Relaxed structures from a DFT study of these cases:
- Fe on Ga's site with added H near the interface of amorphous Al2O3 on amorphous InGaZnO4
- Fe on Ga's site near the interface of amorphous Al2O3 on amorphous InGaZnO4

They can include metastable forms and reference structures, such as a clean host or a free molecule. Learned potentials proposed many of the starting structures, and made any amorphous part.

A periodic cell (Al52FeGa19HIn20O158Zn20, charge -2, net moment 4 μB), relaxed in r2SCAN:
271
Lattice="11 0 0 0 11 0 0 0 25.6374" pbc="T T T"
O 7.587 9.479 0.197
O 0.298 9.91 0.213
Ga 8.303 3.754 0.302
In 2.567 3.941 0.479
Zn 6.975 0.253 0.69
Zn 3.569 0.533 0.682
O 5.714 7.178 0.651
In 9.422 9.084 1.045
Ga 5.691 5.287 1.07
O 8.96 5.332 1.084
In 3.576 7.505 1.077
O 1.388 7.711 1.123
O 5.834 3.216 1.156
In 10.945 6.138 1.181
O 3.836 5.38 1.281
O 3.079 2.202 1.623
O 9.089 2.661 1.584
Zn 10.992 2.881 1.636
O 3.347 9.791 1.563
O 0.403 0.957 1.72
Zn 1.47 9.636 1.838
O 0.935 4.462 2.164
O 5.805 0.28 2.317
O 8.783 10.612 2.418
O 9.638 7.54 2.529
Ga 5.787 2.109 2.563
O 6.383 5.526 2.849
Zn 8.438 5.812 2.96
Ga 10.36 0.292 3.072
O 4.275 7.676 3.079
Ga 2.825 2.02 3.421
Zn 8.851 2.866 3.494
O 0.387 9.717 3.48
In 4.262 9.859 3.474
O 1.039 6.708 3.693
O 7.161 2.074 3.788
O 4.579 2.664 3.879
Zn 4.972 4.681 3.976
Ga 1.315 4.859 3.967
Ga 10.723 7.973 3.979
O 2.879 0.336 4.086
In 7.369 10.914 4.112
O 9.36 4.54 4.235
O 1.598 2.985 4.34
Zn 2.865 7.101 4.293
In 6.024 7.303 4.275
O 6.028 9.368 4.417
O 10.085 1.459 4.461
O 3.181 5.164 4.55
O 7.921 6.858 4.978
Zn 1.599 10.198 5.026
O 2.946 8.831 5.117
O 8.753 10.041 5.449
Ga 5.669 2.403 5.512
O 6.152 4.205 5.516
Zn 0.093 2.946 5.656
O 10.634 8.113 5.781
O 6.553 0.873 5.911
O 0.824 4.894 5.88
In 8.278 4.944 5.957
O 5.014 6.813 6.082
In 2.76 4.038 6.39
In 9.743 0.538 6.466
O 4.097 2.307 6.581
In 8.626 8.214 6.576
Zn 0.256 6.508 6.743
O 0.797 10.742 6.706
In 3.865 8.29 6.938
O 9.672 2.632 7
Zn 2.671 0.92 7.145
O 1.448 2.517 7.166
Zn 5.624 5.385 7.329
O 4.123 10.401 7.283
O 9.377 6.279 7.38
O 1.716 7.647 7.584
In 6.326 10.803 7.649
O 7.391 4.404 7.78
O 7.008 8.791 7.789
Ga 0.777 9.266 7.853
O 3.983 4.494 8.014
O 8.402 0.403 8.118
In 8.045 2.532 8.504
O 6.042 1.846 8.638
Ga 4.388 2.693 8.551
O 10.098 9.046 8.642
In 0.221 3.022 8.81
Zn 8.483 5.495 9.006
O 3.277 1.171 9.138
O 4.163 8.33 9.053
O 5.895 6.14 9.176
O 1.958 9.76 9.248
Ga 3.848 10.243 9.19
Zn 2.236 7.599 9.54
O 10.9 1.109 9.565
O 9.397 3.788 9.637
In 6.273 8.155 9.683
O 5.67 10.381 9.774
O 1.695 3.895 9.965
In 9.307 10.895 9.965
Ga 9.929 7.888 10.139
Zn 1.541 0.402 10.242
O 8.285 7.012 10.219
Ga 4.694 5.301 10.278
O 4.558 3.424 10.353
O 0.471 6.977 10.407
Zn 6.072 1.198 10.573
O 8.021 1.486 10.589
O 3.15 6.36 10.709
Ga 2.907 3.022 11.153
O 9.46 9.312 11.304
H 0.764 10.197 11.442
In 1.258 5.339 11.543
O 2.166 1.462 11.719
In 9.154 2.85 11.685
O 5.497 5.939 11.89
Zn 7.484 6.24 11.938
Fe 4.143 7.558 11.948
O 3.322 9.384 11.866
O 5.863 8.552 11.987
O 10.965 3.672 12.172
O 5.198 1.208 12.276
O 8.168 4.537 12.433
O 2.862 4.244 12.503
Ga 1.662 9.609 12.626
Zn 4.881 10.33 12.583
O 10.096 1.181 12.827
Ga 0.914 1.481 13.054
Ga 9.636 8.883 13.097
O 8.222 7.661 13.276
O 0.46 8.327 13.332
Zn 4.319 5.081 13.411
O 3.485 7.09 13.536
O 0.595 5.655 13.599
Ga 5.88 2.105 13.694
Ga 6.609 8.409 13.762
O 7.742 2.226 13.855
Al 10.982 4.063 13.907
O 1.487 10.913 13.911
O 5.83 3.915 13.98
Al 7.735 4.08 14.08
O 6.249 10.184 14.102
O 1.006 2.716 14.375
Al 0.713 7.057 14.575
O 9.46 9.919 14.59
In 9.283 1.059 14.803
O 9.478 3.921 14.855
O 7.459 5.562 15.093
O 3.208 9.246 15.144
Al 3.652 7.545 15.318
O 5.766 7.603 15.274
O 5.306 1.469 15.386
O 4.135 5.704 15.482
O 10.245 7.247 15.534
Al 1.999 10.411 15.548
O 1.98 6.782 15.718
Al 6.179 10.946 15.684
O 3.063 3.406 15.892
Al 5.826 5.7 15.885
Al 8.709 6.472 16.004
Al 1.402 2.529 16.124
Al 2.501 5.08 16.142
Al 9.86 8.964 16.051
O 7.824 0.315 16.24
O 2.222 0.97 16.305
O 0.507 9.652 16.338
O 10.526 1.89 16.422
Al 4.595 2.769 16.438
O 0.705 4.281 16.43
O 8.238 8.201 16.396
Al 9.856 3.597 16.682
O 5.764 4.081 16.803
O 5.582 9.764 16.834
Al 6.551 8.214 16.948
O 8.094 2.825 17.228
O 8.948 5.169 17.216
O 3.98 7.68 17.334
O 6.632 6.382 17.425
Al 7.303 4.34 17.627
Al 7.91 1.175 17.781
Al 4.205 9.329 17.831
O 2.75 10.189 17.789
O 4.293 1.918 17.942
O 2.594 5.248 17.91
O 1.536 2.531 18.113
Al 1.007 9.592 18.058
Al 2.635 1.036 18.151
Al 2.766 6.911 18.368
O 10.29 3.491 18.54
Al 1.122 4.332 18.481
O 10.189 9.09 18.536
O 1.381 7.958 18.567
O 6.501 0.56 18.662
Al 10.894 1.797 18.717
O 6.79 8.513 18.731
O 9.327 0.822 18.767
O 0.838 0.185 18.864
O 0.102 5.761 18.861
Al 9.465 5.047 19.228
Al 7.219 6.797 19.164
O 7.484 4.729 19.349
Al 10.702 7.442 19.271
O 8.948 6.836 19.389
Al 5.116 1.514 19.483
O 4.585 9.352 19.64
Al 9.499 10.298 19.648
Al 6.402 9.98 19.785
O 3.337 0.895 19.921
O 3.469 6.775 19.985
O 1.844 4.27 20.305
O 5.961 6.393 20.361
O 0.436 1.895 20.501
O 5.991 2.804 20.457
O 8.01 10.189 20.516
Al 0.984 0.179 20.736
Al 6.164 4.625 20.777
Al 4.864 7.775 20.755
O 5.583 0.353 20.888
O 2.081 9.745 20.858
O 9.79 4.699 20.954
Al 2.944 5.465 21.03
O 0.134 7.463 20.998
Al 3.768 10.463 20.951
O 10.451 10.347 21.093
Al 1.312 3.028 21.445
O 6.225 8.775 21.479
O 4.376 4.567 21.613
Al 6.604 1.658 21.815
Al 0.082 5.772 21.811
Al 1.686 8.16 21.772
O 3.638 8.269 22.022
Al 7.61 9.62 22.138
O 8.27 2.336 22.242
O 1.854 6.277 22.165
O 7.195 4.852 22.297
Al 8.876 4.191 22.387
O 2.696 2.454 22.477
O 1.017 0.429 22.555
O 0.474 3.988 22.639
O 3.884 10.937 22.764
Al 4.145 3.369 22.899
Al 10.621 10.222 22.88
O 7.002 0.103 23.016
O 9.069 9.07 22.998
O 5.618 2.405 23.118
O 9.803 5.937 23.089
Al 2.484 0.86 23.305
O 0.771 8.829 23.273
O 5.032 6.428 23.595
Al 4.156 7.899 23.641
Al 6.586 5.752 23.705
Al 5.362 10.819 23.747
Al 9.289 7.454 23.764
Al 8.707 1.715 23.863
O 10.002 0.528 24.181
O 9.32 3.54 24.187
O 7.588 7.155 24.189
Al 0.104 3.944 24.325
O 5.367 9.115 24.257
O 4.056 3.473 24.665
O 2.835 8.031 24.762
O 2.167 0.554 24.968
Al 5.713 2.64 25.011
Al 1.052 8.378 25.011
O 6.697 4.597 25.084
O 5.206 0.811 25.22
O 7.508 1.954 25.17
O 0.989 5.16 25.211
O 10.27 7.658 25.229
Al 6.57 8.215 25.202
O 0.587 2.58 25.331
Al 0.456 0.744 25.492

A periodic cell (Al52FeGa19HIn20O158Zn20), relaxed in r2SCAN:
271
Lattice="11 0 0 0 11 0 0 0 25.6374" pbc="T T T"
O 7.58 9.485 0.214
O 0.282 9.916 0.231
Ga 8.3 3.751 0.312
In 2.572 3.946 0.498
O 5.71 7.187 0.649
Zn 6.94 0.25 0.682
Zn 3.551 0.543 0.681
In 9.416 9.093 1.048
Ga 5.693 5.3 1.072
O 8.973 5.326 1.088
In 3.583 7.521 1.074
O 1.395 7.722 1.12
O 5.843 3.224 1.168
In 10.954 6.143 1.16
O 3.839 5.391 1.302
O 3.074 2.196 1.648
O 9.08 2.661 1.608
Zn 10.984 2.886 1.638
O 3.342 9.822 1.603
O 0.402 0.964 1.738
Zn 1.466 9.643 1.839
O 0.933 4.465 2.164
O 5.819 0.284 2.346
O 9.643 7.539 2.517
O 8.801 10.592 2.473
Ga 5.799 2.115 2.569
O 6.399 5.55 2.855
Zn 8.453 5.805 2.951
Ga 10.374 0.3 3.1
O 4.307 7.709 3.078
Ga 2.838 2.018 3.448
Zn 8.859 2.872 3.514
O 0.406 9.724 3.496
In 4.269 9.889 3.501
O 1.056 6.716 3.669
O 7.164 2.089 3.813
O 4.595 2.683 3.882
Zn 4.996 4.695 3.974
Ga 1.335 4.878 3.956
Ga 10.732 7.97 3.953
In 7.39 10.923 4.14
O 2.892 0.362 4.204
Zn 2.877 7.115 4.245
O 9.366 4.547 4.259
In 6.044 7.324 4.276
O 1.626 3.017 4.359
O 10.113 1.462 4.5
O 3.207 5.192 4.542
O 6.033 9.39 4.462
O 7.942 6.897 4.984
O 2.954 8.817 5.121
Zn 1.576 10.147 5.066
Ga 5.718 2.43 5.493
O 6.183 4.233 5.526
O 8.773 10.091 5.516
Zn 0.097 2.987 5.645
O 10.656 8.13 5.747
O 6.583 0.899 5.931
O 0.847 4.943 5.886
In 8.282 4.993 5.966
O 5.074 6.817 6.11
In 2.779 4.067 6.362
In 9.804 0.557 6.534
O 4.135 2.358 6.562
In 8.668 8.246 6.575
Zn 0.284 6.568 6.736
O 0.873 10.739 6.789
In 3.901 8.292 6.91
Zn 2.736 0.962 7.003
O 9.695 2.665 7.015
O 1.47 2.552 7.156
O 4.167 10.406 7.246
Zn 5.64 5.391 7.374
O 9.402 6.325 7.39
O 1.741 7.712 7.645
In 6.387 10.839 7.662
O 7.421 4.461 7.804
O 7.03 8.819 7.791
O 3.966 4.534 8.02
Ga 0.861 9.333 8.028
O 8.433 0.43 8.168
In 8.078 2.577 8.516
Ga 4.39 2.749 8.534
O 6.058 1.904 8.623
O 10.145 9.083 8.677
In 0.228 3.114 8.775
O 3.321 1.202 9.04
Zn 8.537 5.543 9.029
O 4.159 8.333 9.033
Ga 3.89 10.274 9.113
O 5.889 6.109 9.271
O 10.89 1.157 9.471
Zn 2.298 7.374 9.514
O 2.009 9.841 9.482
O 9.43 3.84 9.65
In 6.282 8.139 9.629
O 5.652 10.418 9.828
Zn 1.627 0.707 9.992
O 1.698 3.862 10.03
In 9.343 10.945 10.042
O 8.304 7.087 10.233
Ga 9.992 7.904 10.16
O 4.542 3.411 10.39
Ga 4.69 5.288 10.384
O 0.482 6.895 10.371
Zn 6.069 1.349 10.539
O 8.032 1.539 10.588
O 3.15 6.31 10.835
H 2.708 9.529 11.075
Ga 2.893 2.998 11.235
O 9.757 9.366 11.334
In 1.217 5.307 11.634
O 2.193 1.362 11.684
In 9.196 2.856 11.713
O 3.296 9.332 11.838
Fe 4.304 7.529 11.904
O 5.455 5.984 12.028
Zn 7.554 6.289 11.979
O 5.85 8.552 12.038
O 5.186 1.245 12.236
O 10.984 3.619 12.265
Zn 5.147 10.358 12.332
O 8.135 4.54 12.398
O 2.834 4.182 12.609
O 10.106 1.024 12.727
Ga 0.934 1.216 13.014
Ga 9.768 8.947 13.134
O 8.286 7.751 13.235
Zn 4.352 4.967 13.401
O 3.291 7.343 13.422
Ga 2.234 9.005 13.396
O 0.498 8.226 13.45
O 0.514 5.582 13.648
Ga 5.905 2.062 13.69
O 7.762 2.172 13.741
Ga 6.673 8.422 13.801
O 1.545 10.701 13.891
O 5.872 3.871 14.015
Al 7.759 4.05 14.049
Al 0.065 3.941 14.06
O 6.275 10.193 14.082
O 0.966 2.438 14.346
O 9.503 9.938 14.635
Al 0.587 6.931 14.682
In 9.306 1.074 14.77
O 9.434 3.73 14.843
O 7.493 5.57 15.037
O 3.128 9.197 15.106
O 5.725 7.587 15.232
O 4.136 5.681 15.336
Al 3.678 7.481 15.303
O 5.318 1.452 15.375
Al 1.966 10.428 15.64
O 1.992 6.756 15.682
O 10.198 7.226 15.695
Al 6.193 10.935 15.677
O 3.075 3.386 15.832
Al 5.844 5.65 15.801
Al 1.416 2.497 16.083
O 0.672 4.245 16.058
Al 2.458 5.034 16.065
Al 8.615 6.496 16.101
Al 9.834 8.981 16.117
O 7.832 0.316 16.224
O 2.272 0.982 16.309
Al 4.595 2.75 16.418
O 8.167 8.263 16.356
O 0.497 9.655 16.367
O 10.545 1.851 16.503
Al 9.822 3.551 16.669
O 5.75 4.087 16.779
O 5.529 9.748 16.792
Al 6.499 8.209 16.932
O 8.934 5.118 17.201
O 8.079 2.791 17.254
O 6.683 6.375 17.348
O 3.971 7.648 17.294
Al 7.285 4.302 17.631
O 2.745 10.154 17.706
Al 7.901 1.137 17.783
O 2.517 5.209 17.838
O 4.304 1.927 17.936
Al 4.2 9.296 17.854
Al 2.646 1.044 18.149
O 1.554 2.572 18.058
Al 1.007 9.578 18.076
Al 2.743 6.865 18.336
O 10.331 3.504 18.5
O 10.181 9.087 18.518
O 6.486 0.517 18.649
Al 10.888 1.775 18.62
Al 1.161 4.294 18.637
O 1.38 7.938 18.554
O 6.73 8.482 18.713
O 0.875 0.196 18.825
O 9.324 0.8 18.763
O 0.125 5.739 18.885
Al 7.206 6.773 19.145
Al 9.465 5.036 19.204
O 7.468 4.735 19.336
O 8.946 6.829 19.31
Al 10.7 7.429 19.258
Al 5.122 1.502 19.478
O 4.553 9.335 19.639
Al 9.482 10.284 19.649
Al 6.382 9.956 19.794
O 3.34 0.881 19.895
O 3.462 6.73 19.948
O 1.882 4.237 20.341
O 5.95 6.379 20.346
O 0.449 1.911 20.439
O 5.993 2.794 20.455
O 7.997 10.151 20.507
Al 0.975 0.197 20.713
Al 4.848 7.755 20.746
Al 6.156 4.615 20.789
O 2.065 9.752 20.844
O 5.572 0.342 20.883
O 9.77 4.708 20.938
O 0.107 7.476 20.99
Al 3.756 10.461 20.953
Al 2.95 5.467 21.062
O 10.45 10.356 21.076
Al 1.296 2.993 21.473
O 6.203 8.766 21.464
O 4.38 4.565 21.635
Al 6.601 1.652 21.822
Al 0.055 5.782 21.806
Al 1.662 8.171 21.768
O 3.615 8.244 22.005
Al 7.592 9.608 22.14
O 8.268 2.337 22.249
O 1.824 6.279 22.153
O 7.191 4.851 22.3
Al 8.875 4.191 22.388
O 1.001 0.467 22.529
O 2.692 2.453 22.497
O 0.435 3.973 22.633
O 3.867 10.928 22.762
Al 4.142 3.364 22.918
Al 10.61 10.239 22.869
O 6.989 0.097 23.007
O 9.064 9.076 22.991
O 5.611 2.393 23.126
O 9.788 5.94 23.085
Al 2.469 0.853 23.307
O 0.768 8.855 23.27
O 5.029 6.437 23.593
Al 4.152 7.909 23.632
Al 6.583 5.757 23.708
Al 5.351 10.829 23.744
Al 9.283 7.461 23.764
Al 8.708 1.723 23.873
O 10.001 0.531 24.183
O 9.315 3.542 24.202
O 7.584 7.164 24.19
O 5.367 9.122 24.248
Al 0.102 3.937 24.329
O 4.058 3.473 24.684
O 2.836 8.055 24.762
O 2.15 0.537 24.968
Al 5.714 2.645 25.02
Al 1.05 8.396 25.008
O 6.696 4.605 25.093
O 5.197 0.81 25.23
O 7.504 1.952 25.179
O 0.999 5.154 25.205
O 10.272 7.665 25.226
Al 6.566 8.223 25.2
O 0.584 2.578 25.342
Al 0.444 0.746 25.504

A periodic cell (Al52FeGa19HIn20O158Zn20, charge +3, net moment 3 μB), relaxed in r2SCAN:
271
Lattice="11 0 0 0 11 0 0 0 25.6374" pbc="T T T"
O 7.571 9.502 0.222
O 0.277 9.935 0.236
Ga 8.311 3.764 0.3
In 2.587 3.956 0.502
Zn 6.97 0.278 0.704
Zn 3.556 0.55 0.671
O 5.702 7.202 0.66
In 9.409 9.115 1.027
Ga 5.7 5.314 1.061
O 8.984 5.328 1.113
In 3.58 7.525 1.08
O 1.398 7.741 1.147
O 5.848 3.247 1.17
In 10.955 6.16 1.153
O 3.847 5.39 1.357
O 9.087 2.662 1.6
Zn 10.986 2.914 1.623
O 0.421 0.99 1.748
O 3.107 2.2 1.674
O 3.317 9.871 1.656
Zn 1.443 9.669 1.836
O 0.933 4.482 2.179
O 5.807 0.312 2.384
O 8.754 10.657 2.429
O 9.616 7.579 2.518
Ga 5.729 2.147 2.564
O 6.384 5.577 2.863
Zn 8.44 5.851 2.942
Ga 10.324 0.354 3.059
O 4.272 7.738 3.094
Ga 2.809 2.03 3.457
Zn 8.796 2.923 3.466
O 0.352 9.77 3.484
In 4.228 9.921 3.539
O 0.994 6.728 3.706
O 7.1 2.163 3.83
O 4.555 2.735 3.909
Zn 4.929 4.741 3.902
Ga 10.7 8.018 3.946
Ga 1.3 4.898 3.962
In 7.323 10.958 4.085
Zn 2.815 7.149 4.203
O 2.906 0.431 4.342
O 9.373 4.547 4.277
In 6.005 7.353 4.259
O 1.625 3.045 4.392
O 10.075 1.513 4.484
O 5.985 9.42 4.51
O 3.172 5.233 4.576
O 7.913 6.908 4.932
Zn 1.509 10.199 5.025
O 2.861 8.838 5.117
O 8.731 10.106 5.417
Ga 5.731 2.486 5.46
O 6.139 4.309 5.53
Zn 0.038 3.017 5.598
O 10.637 8.17 5.758
O 6.581 0.956 5.936
O 0.808 4.931 5.923
In 8.252 5.021 5.933
O 5.048 6.862 6.119
In 2.753 4.047 6.328
In 9.722 0.58 6.437
In 8.619 8.274 6.472
O 4.17 2.414 6.623
Zn 0.234 6.567 6.717
O 0.773 10.776 6.742
Zn 2.771 0.932 6.91
In 3.776 8.267 6.888
O 1.508 2.519 7.146
O 9.706 2.664 7.073
O 4.115 10.382 7.25
Zn 5.632 5.368 7.253
O 9.322 6.371 7.35
In 6.309 10.834 7.599
O 1.66 7.686 7.677
O 7.02 8.845 7.701
O 7.42 4.413 7.793
Ga 0.771 9.323 7.889
O 8.379 0.468 8.098
O 3.923 4.561 8.079
In 8.044 2.585 8.543
Ga 4.333 2.656 8.579
O 10.051 9.145 8.601
O 6.016 1.886 8.718
In 0.206 3.054 8.678
Zn 8.475 5.58 8.962
O 4.103 8.295 8.997
O 3.28 1.117 9.056
Ga 3.82 10.206 9.136
O 5.856 6.077 9.208
O 1.896 9.764 9.401
In 6.224 8.111 9.456
O 10.898 1.214 9.609
O 9.582 4.071 9.71
Zn 2.125 7.647 9.681
O 5.653 10.299 9.769
Ga 4.353 5.274 9.853
In 9.348 10.932 9.883
O 1.485 4.054 10.048
Zn 1.626 0.595 10.055
Ga 9.823 7.997 10.066
O 8.177 7.124 10.19
O 0.268 6.935 10.318
O 4.293 3.48 10.391
Zn 6.066 1.141 10.538
O 8.033 1.526 10.518
O 3.246 6.478 10.787
Ga 2.64 3.181 11.217
In 0.006 5.089 11.201
O 9.667 9.417 11.274
O 2.134 1.488 11.671
In 9.048 2.564 11.944
O 3.417 9.13 11.862
O 5.443 6.042 12.04
Zn 7.57 6.312 11.971
Fe 4.321 7.404 11.962
O 5.256 1.124 12.25
O 5.792 8.44 12.193
O 10.852 3.387 12.334
O 8.269 4.586 12.393
Zn 4.991 10.268 12.527
O 2.862 4.258 12.716
O 10.11 0.838 12.841
H 2.118 4.861 12.924
Ga 0.92 1.229 13.024
Ga 9.795 9.026 13.077
O 8.323 7.78 13.183
O 0.551 8.245 13.303
Ga 2.213 9.13 13.271
O 0.507 5.517 13.381
O 3.461 7.136 13.392
Zn 4.492 4.902 13.469
Ga 5.976 1.975 13.679
O 7.849 2.145 13.745
O 5.966 3.796 13.881
Ga 6.769 8.431 13.908
O 1.616 10.754 13.893
Al 7.794 4.096 14.048
Al 0.067 3.938 14.117
O 6.317 10.196 14.126
O 1.028 2.464 14.322
Al 0.616 6.878 14.458
O 9.529 9.853 14.666
In 9.362 0.966 14.879
O 9.431 3.805 14.868
O 3.165 9.139 14.945
O 7.476 5.606 15.013
O 5.768 7.612 15.288
O 5.375 1.454 15.376
O 4.218 5.682 15.351
O 2.049 6.701 15.427
Al 3.747 7.488 15.377
O 10.274 7.155 15.548
Al 2.067 10.396 15.659
Al 6.218 10.931 15.734
O 3.134 3.396 15.8
O 0.728 4.287 15.932
Al 5.891 5.717 15.907
Al 2.491 5.032 16.035
Al 8.712 6.437 16.026
Al 1.465 2.508 16.061
Al 9.934 8.889 16.123
O 7.862 0.287 16.266
O 2.31 0.989 16.281
O 0.577 9.604 16.328
Al 4.639 2.754 16.424
O 8.259 8.176 16.355
O 10.571 1.872 16.455
Al 9.786 3.527 16.692
O 5.811 4.084 16.749
O 5.566 9.714 16.816
Al 6.611 8.221 16.99
O 8.928 5.114 17.19
O 8.099 2.772 17.268
O 3.919 7.649 17.27
O 6.654 6.394 17.42
O 2.791 10.13 17.602
Al 7.306 4.283 17.674
Al 7.927 1.124 17.828
O 2.503 5.242 17.792
O 4.334 1.936 17.93
Al 4.236 9.276 17.884
O 1.577 2.596 18.014
Al 2.675 1.051 18.132
Al 1.042 9.575 18.057
Al 2.756 6.859 18.386
O 10.356 3.505 18.481
O 10.209 9.084 18.469
Al 10.933 1.78 18.645
O 1.404 7.943 18.558
O 6.499 0.512 18.652
Al 1.188 4.304 18.654
O 6.814 8.505 18.745
O 0.944 0.204 18.786
O 9.379 0.79 18.753
O 0.144 5.741 18.868
Al 9.492 5.04 19.237
Al 7.243 6.777 19.191
O 8.982 6.829 19.332
Al 10.728 7.428 19.272
O 7.508 4.731 19.361
Al 5.139 1.501 19.488
O 4.583 9.314 19.643
Al 9.504 10.266 19.642
Al 6.411 9.959 19.832
O 3.371 0.856 19.865
O 3.498 6.716 19.965
O 1.915 4.242 20.338
O 0.5 1.911 20.419
O 5.981 6.38 20.373
O 6.012 2.794 20.457
O 8.03 10.19 20.527
Al 1.019 0.19 20.702
Al 6.171 4.612 20.819
Al 4.881 7.749 20.785
O 2.1 9.747 20.831
O 5.588 0.341 20.89
O 9.812 4.7 20.952
O 0.142 7.471 20.993
O 10.5 10.335 21.046
Al 3.788 10.455 20.968
Al 2.978 5.465 21.093
Al 1.323 2.995 21.48
O 6.24 8.781 21.465
O 4.407 4.566 21.653
Al 6.622 1.657 21.835
Al 0.086 5.785 21.834
Al 1.687 8.178 21.781
O 3.639 8.259 22.016
O 1.854 6.287 22.172
Al 7.621 9.627 22.159
O 8.286 2.347 22.253
O 7.213 4.859 22.314
Al 8.893 4.197 22.399
O 1.022 0.476 22.511
O 2.717 2.452 22.493
O 0.478 3.984 22.641
O 3.888 10.935 22.769
Al 4.159 3.364 22.932
Al 10.635 10.248 22.856
O 7.008 0.111 23.021
O 9.096 9.088 22.992
O 5.626 2.394 23.138
O 9.807 5.946 23.095
Al 2.485 0.854 23.306
O 0.794 8.869 23.273
O 5.045 6.455 23.595
Al 4.16 7.923 23.65
Al 6.6 5.775 23.712
Al 9.298 7.47 23.766
Al 5.368 10.843 23.761
Al 8.723 1.729 23.875
O 10.027 0.547 24.177
O 9.339 3.551 24.209
O 7.598 7.183 24.2
Al 0.125 3.952 24.334
O 5.372 9.136 24.256
O 4.071 3.482 24.698
O 2.844 8.069 24.782
O 2.156 0.54 24.966
Al 5.728 2.65 25.026
Al 1.057 8.413 25.014
O 6.711 4.628 25.103
O 7.519 1.971 25.185
O 1.017 5.169 25.22
O 10.286 7.676 25.23
Al 6.567 8.235 25.206
O 5.215 0.82 25.254
O 0.614 2.596 25.352
Al 0.453 0.763 25.497
